Relaxed surfaces of Ba3AlN3 (P21/c)

Miller indices refer to the conventional cell with roughly a = 7.7 Å, b = 6.8 Å, c = 10.8 Å, beta = 94.0°. A slab's termination, or an adsorbate's site, needn't be the most stable one. Unless it was free, the lattice is the bulk crystal's, which may come from another functional.

A (100) slab (8 Al, 24 Ba and 24 N atoms), relaxed in r2SCAN+rVV10:
56
Lattice="6.6392 0 0 0 10.6367 0 0 0 29.132" pbc="T T F"
Ba 1.483 2.381 7.53
Ba 1.837 7.7 7.53
Ba 4.564 4.461 8.002
Ba 5.395 9.779 8.002
N 3.597 2.037 8.661
N 6.361 7.355 8.661
N 1.006 0.398 8.963
N 2.313 5.717 8.963
Al 2.799 0.61 9.684
Al 0.52 5.928 9.684
N 6.17 4.315 9.927
N 3.789 9.634 9.927
Ba 5.744 1.718 10.444
Ba 4.215 7.037 10.444
Ba 2.378 3.666 10.937
Ba 0.942 8.985 10.937
N 3.01 1.082 11.575
N 0.31 6.4 11.575
Al 6.037 4.732 11.883
Al 3.922 10.05 11.883
N 4.274 4.988 12.59
N 5.685 10.306 12.59
N 0.32 3.397 12.921
N 2.999 8.715 12.921
Ba 1.199 0.894 13.392
Ba 2.12 6.212 13.392
Ba 4.474 2.432 13.578
Ba 5.485 7.75 13.578
Ba 1.155 3.597 15.554
Ba 2.165 8.916 15.554
Ba 4.519 5.135 15.74
Ba 5.44 10.454 15.74
N 3.64 2.633 16.211
N 6.319 7.951 16.211
N 0.954 1.042 16.542
N 2.365 6.36 16.542
Al 2.717 1.298 17.249
Al 0.602 6.616 17.249
N 6.33 4.948 17.557
N 3.629 10.266 17.557
Ba 5.697 2.363 18.195
Ba 4.262 7.681 18.195
Ba 2.424 4.311 18.688
Ba 0.896 9.629 18.688
N 2.85 1.714 19.205
N 0.469 7.032 19.205
Al 3.84 0.101 19.448
Al 6.119 5.42 19.448
N 5.633 0.313 20.169
N 4.326 5.631 20.169
N 0.278 3.993 20.471
N 3.042 9.311 20.471
Ba 1.244 1.568 21.13
Ba 2.075 6.887 21.13
Ba 4.802 3.648 21.602
Ba 5.157 8.966 21.602
